Crystal record: SrSnBr6 (Fm-3m)

This crystal was built from SrSnF6 (Fm-3m; itself a constructed crystal) by replacing F by Br.

Our DFT code relaxed the cell in HSE06, with our DFT code's soft PAW datasets, plane waves to 420 eV, Gaussian smearing of 0.02 eV. A copy was also relaxed with r2SCAN (our DFT code) and the machine-learned potential SevenNet-0.

Computing times, on virtual CPUs of a shared AMD EPYC server
Method | k-points | One run
HSE06 (our DFT code) | 4×4×4 | 59 s on 2 CPUs
HSE06 (VASP) | 2×2×2 | not given
r2SCAN (our DFT code) | 4×4×4 | 26 s on 1 CPU
GLLB-SC (GPAW) | 4×4×4 | not given
DD-RSH-CAM (VASP) | 2×2×2 | not given
SevenNet-0 | n/a | under 1 s on 1 CPU
One run is the wall time to compute the 8-atom cell from scratch, at fixed geometry with those k-points, plus any analysis of its bands, orbitals and charges, which differs between methods. One run of DD-RSH-CAM (VASP) leaves out the run for its permittivity. Semilocal runs correct the energies, forces and stresses of HSE06 (VASP) for a coarse k-mesh, and a single run's time leaves them out.

A machine-learned potential finds that this structure, once disturbed, distorts and gains at least 98 meV per atom. The formation energy's elemental references include the Br2 molecule.

The crystal is cubic (Fm-3m). Its primitive cell in POSCAR format:
SrSnBr6
1.0
0 5.6505 5.6505
5.6505 0 5.6505
5.6505 5.6505 0
Br Sr Sn
6 1 1
Direct
0.7306 0.2694 0.2694
0.2694 0.7306 0.7306
0.2694 0.7306 0.2694
0.7306 0.2694 0.7306
0.2694 0.2694 0.7306
0.7306 0.7306 0.2694
0 0 0
0.5 0.5 0.5

Sr has 6 Br at 3.04 Å; Sn has 6 Br at 2.61 Å.

Property | HSE06 | r2SCAN | SevenNet-0
Band gap (eV) | 1.94 | 1.28 | n/a
Formation energy (eV/atom) | −1.222 | −1.342 | −1.260
Volume per atom (Å³) | 45.10 | 44.92 | 47.55
Bulk modulus (GPa) | n/a | n/a | 15
Harmonic-mean electron mass (m_e) | n/a | 0.359 | n/a
Shear modulus (GPa) | n/a | n/a | 7

In HSE06 the gap is direct; the valence edge is mainly Br p; the conduction edge is mainly Sn s and Br p. The hybrid DD-RSH-CAM in the program VASP disagrees on the band gap, giving 3.65 eV. Local-orbital PBEsol in the program CP2K disagrees on the band gap, giving 0.37 eV.

At 0 K, HSE06 finds it unstable, with imaginary vibration at the zone centre (down to 33i cm⁻¹).